Relaxed structures: Fm-3m CdO(100) on P63mc ZnO(10-10)

3 cells of CdO(100) on 2 of ZnO(10-10), with [011] along [1-210]; the film is strained by +4.2% and −2.9% in the plane and −0.6% along its normal. The learned potential PET-MAD placed the film on the substrate, for up to three pairs of terminations. DFT then relaxed up to 6 Å on each side of the interface, with the rest of the substrate held and the rest of the film rigid, and the same atoms of each slab alone.

The interface (30 Cd, 62 O and 32 Zn atoms), relaxed in r2SCAN+rVV10:
124
Lattice="3.232 0 0 0 10.4037 0 0 0 57.6" pbc="T T F"
O 1.613 3.217 7.012
O 1.613 8.418 7.012
Zn 1.609 5.027 7.336
Zn 1.609 10.229 7.336
Zn 3.229 2.608 7.814
Zn 3.229 7.809 7.814
O 3.225 0.644 7.941
O 3.225 5.846 7.941
O 3.231 3.235 9.77
Zn 3.231 5.194 9.843
O 3.231 8.436 9.77
Zn 3.231 10.396 9.843
O 1.615 0.644 10.72
Zn 1.615 2.624 10.688
O 1.615 5.846 10.72
Zn 1.615 7.826 10.688
Zn 1.616 0.002 12.574
O 1.616 3.228 12.574
Zn 1.616 5.204 12.574
O 1.616 8.43 12.574
O 0 0.627 13.507
Zn 0 2.603 13.507
O 0 5.829 13.507
Zn 0 7.805 13.507
Zn 0 0.002 15.373
O 0 3.228 15.373
Zn 0 5.204 15.373
O 0 8.43 15.373
O 1.616 0.627 16.306
Zn 1.616 2.603 16.306
O 1.616 5.829 16.306
Zn 1.616 7.805 16.306
Zn 1.616 0.002 18.172
O 1.616 3.228 18.172
Zn 1.616 5.204 18.172
O 1.616 8.43 18.172
O 0 0.627 19.105
Zn 0 2.603 19.105
O 0 5.829 19.105
Zn 0 7.805 19.105
Zn 0 0.002 20.971
O 0 3.228 20.971
Zn 0 5.204 20.971
O 0 8.43 20.971
O 1.616 0.627 21.904
Zn 1.616 2.603 21.904
O 1.616 5.829 21.904
Zn 1.616 7.805 21.904
Zn 1.59 5.201 23.746
O 1.657 3.225 23.758
O 1.662 8.429 23.792
Zn 1.596 10.399 23.778
Zn 0.044 2.518 24.649
O 3.205 5.91 24.599
O 3.208 0.561 24.725
Zn 0.052 7.881 24.766
O 0.153 3.256 26.444
Zn 3.115 5.171 26.377
Zn 3.137 0.059 26.687
O 0.18 8.429 26.72
O 1.488 5.656 27.341
O 1.51 0.849 27.43
Zn 1.788 2.795 27.419
Zn 1.849 7.547 27.51
O 2.289 3.328 29.355
Cd 0.703 5.154 29.412
O 2.376 7.115 29.487
Cd 0.697 1.505 29.582
Cd 0.73 8.73 29.749
O 2.379 10.292 29.881
O 0.702 5.143 31.741
Cd 2.324 3.421 31.829
O 0.716 1.765 31.926
Cd 2.334 6.866 31.89
O 0.731 8.542 32.018
Cd 2.336 10.371 32.043
Cd 0.716 1.684 34.25
O 2.332 3.418 34.25
Cd 0.716 5.152 34.25
O 2.332 6.886 34.25
Cd 0.716 8.62 34.25
O 2.332 10.353 34.25
O 0.716 1.684 36.59
Cd 2.332 3.418 36.59
O 0.716 5.152 36.59
Cd 2.332 6.886 36.59
O 0.716 8.62 36.59
Cd 2.332 10.353 36.59
Cd 0.716 1.684 38.929
O 2.332 3.418 38.929
Cd 0.716 5.152 38.929
O 2.332 6.886 38.929
Cd 0.716 8.62 38.929
O 2.332 10.353 38.929
O 0.716 1.684 41.268
Cd 2.332 3.418 41.268
O 0.716 5.152 41.268
Cd 2.332 6.886 41.268
O 0.716 8.62 41.268
Cd 2.332 10.353 41.268
Cd 0.716 1.684 43.608
O 2.332 3.418 43.608
Cd 0.716 5.152 43.608
O 2.332 6.886 43.608
Cd 0.716 8.62 43.608
O 2.332 10.353 43.608
O 0.716 1.684 45.947
Cd 2.332 3.418 45.947
O 0.716 5.152 45.947
Cd 2.332 6.886 45.947
O 0.716 8.62 45.947
Cd 2.332 10.353 45.947
Cd 0.715 1.682 48.267
O 2.33 3.417 48.258
Cd 0.715 5.15 48.267
O 2.33 6.885 48.258
Cd 0.715 8.618 48.267
O 2.33 10.353 48.258
O 0.714 1.682 50.58
Cd 2.332 3.416 50.574
O 0.714 5.15 50.58
Cd 2.332 6.884 50.574
O 0.714 8.618 50.58
Cd 2.332 10.352 50.574

The strained slab of Fm-3m CdO(100) alone (30 Cd and 30 O atoms), relaxed in r2SCAN+rVV10:
60
Lattice="3.232 0 0 0 10.4037 0 0 0 34.56" pbc="T T F"
Cd 0.732 1.696 6.808
O 2.348 3.43 6.79
Cd 0.732 5.164 6.808
O 2.348 6.898 6.79
Cd 0.732 8.632 6.808
O 2.348 10.366 6.79
O 0.732 1.697 9.115
Cd 2.348 3.431 9.112
O 0.732 5.165 9.115
Cd 2.348 6.899 9.112
O 0.732 8.633 9.115
Cd 2.348 10.366 9.112
Cd 0.733 1.697 11.431
O 2.349 3.431 11.431
Cd 0.733 5.165 11.431
O 2.349 6.899 11.431
Cd 0.733 8.633 11.431
O 2.349 10.367 11.431
O 0.733 1.697 13.771
Cd 2.349 3.431 13.771
O 0.733 5.165 13.771
Cd 2.349 6.899 13.771
O 0.733 8.633 13.771
Cd 2.349 10.367 13.771
Cd 0.733 1.697 16.11
O 2.349 3.431 16.11
Cd 0.733 5.165 16.11
O 2.349 6.899 16.11
Cd 0.733 8.633 16.11
O 2.349 10.367 16.11
O 0.733 1.697 18.449
Cd 2.349 3.431 18.449
O 0.733 5.165 18.449
Cd 2.349 6.899 18.449
O 0.733 8.633 18.449
Cd 2.349 10.367 18.449
Cd 0.733 1.697 20.789
O 2.349 3.431 20.789
Cd 0.733 5.165 20.789
O 2.349 6.899 20.789
Cd 0.733 8.633 20.789
O 2.349 10.367 20.789
O 0.733 1.697 23.128
Cd 2.349 3.431 23.128
O 0.733 5.165 23.128
Cd 2.349 6.899 23.128
O 0.733 8.633 23.128
Cd 2.349 10.367 23.128
Cd 0.732 1.696 25.448
O 2.347 3.43 25.439
Cd 0.732 5.163 25.448
O 2.347 6.898 25.439
Cd 0.732 8.631 25.448
O 2.347 10.366 25.439
O 0.731 1.696 27.761
Cd 2.349 3.43 27.755
O 0.731 5.163 27.761
Cd 2.349 6.898 27.755
O 0.731 8.631 27.761
Cd 2.349 10.366 27.755
